Relaxed crystal structures

InGa2AlAs4 (I-42m), relaxed in HSE06:
{"group": "I-42m", "cell": {"a": 5.784, "c": 11.575}, "sites": [["In", "2a", 0, 0, 0], ["Al", "2b", 0, 0, 0.5], ["Ga", "4d", 0, 0.5, 0.25], ["As", "8i", 0.2623, 0.2623, 0.1295]]}

InGaAsP (I212121), relaxed in HSE06:
{"group": "I2_12_12_1", "cell": {"a": 5.792, "b": 5.794, "c": 11.523}, "sites": [["Ga", "4c", 0, 0.25, 0.1202], ["In", "4c", 0, 0.25, 0.6215], ["As", "4a", 0.7755, 0, 0.25], ["P", "4b", 0.25, 0.0248, 0]]}

MgInAsSe (R3m), relaxed in HSE06:
{"group": "R3m", "cell": {"a": 4.276, "c": 20.988}, "sites": [["In", "3a", 0, 0, 0], ["Se", "3a", 0, 0, 0.1278], ["Mg", "3a", 0, 0, 0.5012], ["As", "3a", 0, 0, 0.6259]]}

MgInAsSe (P3m1), relaxed in HSE06:
{"group": "P3m1", "cell": {"a": 4.282, "c": 6.979}, "sites": [["In", "1b", "1/3", "2/3", 0], ["Se", "1b", "1/3", "2/3", 0.3849], ["Mg", "1c", "2/3", "1/3", 0.5025], ["As", "1c", "2/3", "1/3", 0.8783]]}

MgInAsSe (Pmm2), relaxed in HSE06:
{"group": "Pmm2", "cell": {"a": 4.279, "b": 12.814, "c": 6.032}, "sites": [["In", "1a", 0, 0, 0], ["As", "1c", 0.5, 0, 0.2562], ["In", "2h", 0.5, 0.162, 0.5242], ["As", "2g", 0, 0.1745, 0.7719], ["Mg", "2g", 0, 0.3363, 0.0315], ["Se", "2h", 0.5, 0.3386, 0.278], ["Mg", "1d", 0.5, 0.5, 0.54], ["Se", "1b", 0, 0.5, 0.7811]]}

Mg3In2GaAs3Se3 (Pmm2), relaxed in HSE06:
{"group": "Pmm2", "cell": {"a": 4.218, "b": 12.708, "c": 5.947}, "sites": [["Ga", "1a", 0, 0, 0.02], ["As", "1c", 0.5, 0, 0.2514], ["In", "2h", 0.5, 0.1554, 0.5445], ["As", "2g", 0, 0.1642, 0.8029], ["Mg", "2g", 0, 0.3318, 0.055], ["Se", "2h", 0.5, 0.3361, 0.3073], ["Mg", "1d", 0.5, 0.5, 0.5657], ["Se", "1b", 0, 0.5, 0.8119]]}

Mg3In3As3Se2S (Pmm2), relaxed in HSE06:
{"group": "Pmm2", "cell": {"a": 4.249, "b": 12.697, "c": 5.986}, "sites": [["In", "1a", 0, 0, 0], ["As", "1c", 0.5, 0, 0.2584], ["In", "2h", 0.5, 0.1641, 0.5245], ["As", "2g", 0, 0.1775, 0.7757], ["Mg", "2g", 0, 0.3438, 0.0304], ["Se", "2h", 0.5, 0.3434, 0.2819], ["Mg", "1d", 0.5, 0.5, 0.5626], ["S", "1b", 0, 0.5, 0.7841]]}

Mg3In2GaAs3Se3 (Pm), relaxed in r2SCAN:
{"group": "Pm", "cell": {"a": 12.665, "b": 4.194, "c": 5.986, "beta": 90.13}, "sites": [["In", "1a", 0, 0, 0], ["As", "1b", 0.0038, 0.5, 0.2658], ["In", "1b", 0.8365, 0.5, 0.5275], ["As", "1a", 0.8207, 0, 0.7815], ["Ga", "1b", 0.1561, 0.5, 0.5206], ["As", "1a", 0.1678, 0, 0.7422], ["Mg", "1a", 0.3223, 0, 0.0284], ["Se", "1b", 0.3215, 0.5, 0.2847], ["Mg", "1b", 0.4889, 0.5, 0.5408], ["Se", "1a", 0.4904, 0, 0.7883], ["Mg", "1a", 0.6562, 0, 0.0355], ["Se", "1b", 0.6546, 0.5, 0.2863]]}

Mg2ZnIn2GaAs3Se3 (Pmm2), relaxed in r2SCAN:
{"group": "Pmm2", "cell": {"a": 4.175, "b": 12.58, "c": 5.912}, "sites": [["Ga", "1a", 0, 0, 0.02], ["As", "1c", 0.5, 0, 0.2526], ["In", "2h", 0.5, 0.158, 0.5449], ["As", "2g", 0, 0.1662, 0.8071], ["Mg", "2g", 0, 0.3368, 0.0534], ["Se", "2h", 0.5, 0.3425, 0.3102], ["Zn", "1d", 0.5, 0.5, 0.5609], ["Se", "1b", 0, 0.5, 0.7893]]}

CdGaAsS (Pmn21), relaxed in r2SCAN:
{"group": "Pmn2_1", "cell": {"a": 4.037, "b": 8.148, "c": 5.816}, "sites": [["Ga", "2a", 0, 0.1174, 0], ["As", "2a", 0, 0.8835, 0.738], ["Cd", "2a", 0, 0.6384, 0.0257], ["S", "2a", 0, 0.3664, 0.7988]]}

CdGaAsS (Pmm2), relaxed in HSE06:
{"group": "Pmm2", "cell": {"a": 4.061, "b": 12.31, "c": 5.789}, "sites": [["Ga", "1a", 0, 0, 0], ["As", "1c", 0.5, 0, 0.248], ["Ga", "2h", 0.5, 0.1578, 0.517], ["As", "2g", 0, 0.1613, 0.7549], ["Cd", "2g", 0, 0.3227, 0.0425], ["S", "2h", 0.5, 0.3248, 0.3139], ["Cd", "1d", 0.5, 0.5, 0.5606], ["S", "1b", 0, 0.5, 0.8185]]}

Cd2ZnGa3As3S3 (Pmm2), relaxed in r2SCAN:
{"group": "Pmm2", "cell": {"a": 3.998, "b": 12.031, "c": 5.737}, "sites": [["Ga", "1a", 0, 0, 0], ["As", "1c", 0.5, 0, 0.2504], ["Ga", "2h", 0.5, 0.163, 0.5174], ["As", "2g", 0, 0.1649, 0.7581], ["Cd", "2g", 0, 0.3314, 0.0418], ["S", "2h", 0.5, 0.3374, 0.3204], ["Zn", "1d", 0.5, 0.5, 0.5583], ["S", "1b", 0, 0.5, 0.7744]]}

Cd2ZnGa3As3S3 (Pmm2), relaxed in HSE06:
{"group": "Pmm2", "cell": {"a": 4.014, "b": 12.073, "c": 5.745}, "sites": [["Ga", "1a", 0, 0, 0], ["As", "1c", 0.5, 0, 0.2505], ["Ga", "2h", 0.5, 0.1628, 0.5175], ["As", "2g", 0, 0.165, 0.7583], ["Cd", "2g", 0, 0.3313, 0.0422], ["S", "2h", 0.5, 0.3365, 0.3193], ["Zn", "1d", 0.5, 0.5, 0.5583], ["S", "1b", 0, 0.5, 0.7766]]}

Mg3In2GaAs3Se3 (Pmn21), relaxed in HSE06:
{"group": "Pmn2_1", "cell": {"a": 4.212, "b": 25.34, "c": 5.96}, "sites": [["In", "2a", 0, 0.0425, 0], ["As", "2a", 0, 0.9545, 0.7632], ["Ga", "2a", 0, 0.8741, 0.996], ["As", "2a", 0, 0.1245, 0.7251], ["In", "2a", 0, 0.2024, 0.0169], ["As", "2a", 0, 0.7925, 0.7745], ["Mg", "2a", 0, 0.7085, 0.0273], ["Se", "2a", 0, 0.2931, 0.7797], ["Mg", "2a", 0, 0.3755, 0.0362], ["Se", "2a", 0, 0.6242, 0.7843], ["Mg", "2a", 0, 0.5413, 0.0351], ["Se", "2a", 0, 0.4583, 0.7847]]}

Mg3In2GaAs3Se3 (P3m1), relaxed in HSE06:
{"group": "P3m1", "cell": {"a": 4.212, "c": 20.805}, "sites": [["As", "1c", "2/3", "1/3", 0], ["In", "1b", "1/3", "2/3", 0.0437], ["As", "1b", "1/3", "2/3", 0.174], ["Ga", "1c", "2/3", "1/3", 0.2085], ["As", "1c", "2/3", "1/3", 0.3302], ["In", "1b", "1/3", "2/3", 0.3724], ["Se", "1b", "1/3", "2/3", 0.501], ["Mg", "1c", "2/3", "1/3", 0.5434], ["Se", "1c", "2/3", "1/3", 0.6654], ["Mg", "1b", "1/3", "2/3", 0.709], ["Se", "1b", "1/3", "2/3", 0.8309], ["Mg", "1c", "2/3", "1/3", 0.8745]]}
